Relaxed crystal structures

C5H5NBrCl (P21/m), relaxed in r2SCAN+rVV10:
{"group": "P2_1/m", "cell": {"a": 4.379, "b": 8.046, "c": 9.018, "beta": 99.55}, "sites": [["C", "2e", 0.1883, 0.25, 0.1321], ["C", "4f", 0.0512, 0.6038, 0.6892], ["C", "4f", 0.1129, 0.0998, 0.193], ["H", "2e", 0.7439, 0.25, 0.4555], ["H", "4f", 0.1296, 0.4923, 0.6391], ["H", "4f", 0.1777, -0.0188, 0.1513], ["N", "2e", 0.8679, 0.25, 0.364], ["Br", "2e", 0.3709, 0.25, 0.9565], ["Cl", "2e", 0.5275, 0.25, 0.6266]]}

(C2H3N)2(Br2) (C2/m), relaxed in r2SCAN+rVV10:
{"group": "C2/m", "cell": {"a": 8.072, "b": 6.228, "c": 7.47, "beta": 100.42}, "sites": [["Br", "4i", 0.1383, 0, 0.0773], ["N", "4i", 0.4623, 0, 0.2659], ["C", "4i", 0.6063, 0, 0.3149], ["C", "4i", 0.7855, 0, 0.3815], ["H", "4i", 0.8089, 0, 0.5304], ["H", "8j", 0.8419, 0.1427, 0.3321]]}

(C2H8N)2(Br2)Br2 (C2/m), relaxed in r2SCAN+rVV10:
{"group": "C2/m", "cell": {"a": 21.523, "b": 5.984, "c": 5.2, "beta": 114.94}, "sites": [["Br", "4i", 0.0519, 0, 0.9573], ["Br", "4i", 0.181, 0, 0.8826], ["N", "4i", 0.1555, 0.5, 0.6054], ["C", "4i", 0.08, 0.5, 0.5033], ["C", "4i", 0.1792, 0.5, 0.3759], ["H", "8j", 0.175, 0.3597, 0.7305], ["H", "4i", 0.0681, 0.5, 0.6871], ["H", "4i", 0.2349, 0.5, 0.4725], ["H", "8j", 0.0595, 0.3498, 0.3778], ["H", "8j", 0.16, 0.3499, 0.2482]]}

CNBr (Pmmn), relaxed in r2SCAN+rVV10:
{"group": "Pmmn", "origin": 1, "cell": {"a": 5.615, "b": 3.95, "c": 5.746}, "sites": [["Br", "2a", 0, 0, 0.1455], ["C", "2a", 0, 0, 0.4551], ["N", "2a", 0, 0, 0.6568]]}

(C2H8N)2(Br2)Br2 (C2/m), relaxed in HSE06+D3:
{"group": "C2/m", "cell": {"a": 21.679, "b": 5.892, "c": 5.318, "beta": 114.25}, "sites": [["Br", "4i", 0.0508, 0, 0.9611], ["Br", "4i", 0.18, 0, 0.8936], ["N", "4i", 0.1561, 0.5, 0.6024], ["C", "4i", 0.0818, 0.5, 0.4997], ["C", "4i", 0.1812, 0.5, 0.3837], ["H", "8j", 0.1746, 0.358, 0.725], ["H", "4i", 0.0686, 0.5, 0.6757], ["H", "4i", 0.2362, 0.5, 0.48], ["H", "8j", 0.0621, 0.3481, 0.3769], ["H", "8j", 0.1631, 0.3482, 0.2584]]}

(C2H8N)2(Br2)Cl2 (C2/m), relaxed in r2SCAN+rVV10:
{"group": "C2/m", "cell": {"a": 20.925, "b": 5.759, "c": 5.126, "beta": 113.56}, "sites": [["Br", "4i", 0.0531, 0, 0.9592], ["Cl", "4i", 0.182, 0, 0.8876], ["N", "4i", 0.1602, 0.5, 0.6266], ["C", "4i", 0.0832, 0.5, 0.5234], ["C", "4i", 0.1859, 0.5, 0.3958], ["H", "8j", 0.1793, 0.3538, 0.7515], ["H", "4i", 0.0696, 0.5, 0.7072], ["H", "4i", 0.2426, 0.5, 0.4922], ["H", "8j", 0.063, 0.3441, 0.3972], ["H", "8j", 0.1669, 0.3443, 0.2672]]}

(C2H8N)2(Br2)Br2 (P-1), relaxed in r2SCAN+rVV10:
{"group": "P-1", "cell": {"a": 5.346, "b": 8.93, "c": 7.187, "alpha": 98.34, "beta": 114.17, "gamma": 98.46}, "sites": [["Br", "2i", 0.5835, 0.4074, 0.4119], ["Br", "2i", 0.7904, 0.1803, 0.199], ["N", "2i", 1.0819, 0.1741, 0.8704], ["C", "2i", 0.2093, 0.3125, 0.8196], ["C", "2i", 0.7919, 0.0979, 0.7086], ["H", "2i", 1.0741, 0.2053, 1.0121], ["H", "2i", 0.2059, 0.0936, 0.8872], ["H", "2i", 0.4278, 0.3531, 0.9353], ["H", "2i", 0.7114, -0.003, 0.7534], ["H", "2i", 0.0916, 0.4018, 0.8221], ["H", "2i", 0.1926, 0.279, 0.6624], ["H", "2i", 0.6607, 0.1816, 0.6974], ["H", "2i", 0.7999, 0.0644, 0.5598]]}

(C2H8N)2(Br2)Br2 (Pmna), relaxed in r2SCAN+rVV10:
{"group": "Pmna", "cell": {"a": 5.996, "b": 5.129, "c": 19.702}, "sites": [["C", "4h", 0, 0.0746, 0.1788], ["C", "4h", 0, 0.373, 0.0793], ["H", "4h", 0, 0.0761, 0.234], ["H", "4h", 0, 0.4205, 0.9334], ["H", "8i", 0.1403, 0.441, 0.1731], ["H", "8i", 0.15, 0.0217, 0.8398], ["H", "8i", 0.15, 0.2806, 0.0595], ["N", "4h", 0, 0.3479, 0.1542], ["Br", "4h", 0, 0.1309, 0.552], ["Br", "4h", 0, 0.4254, 0.6818]]}
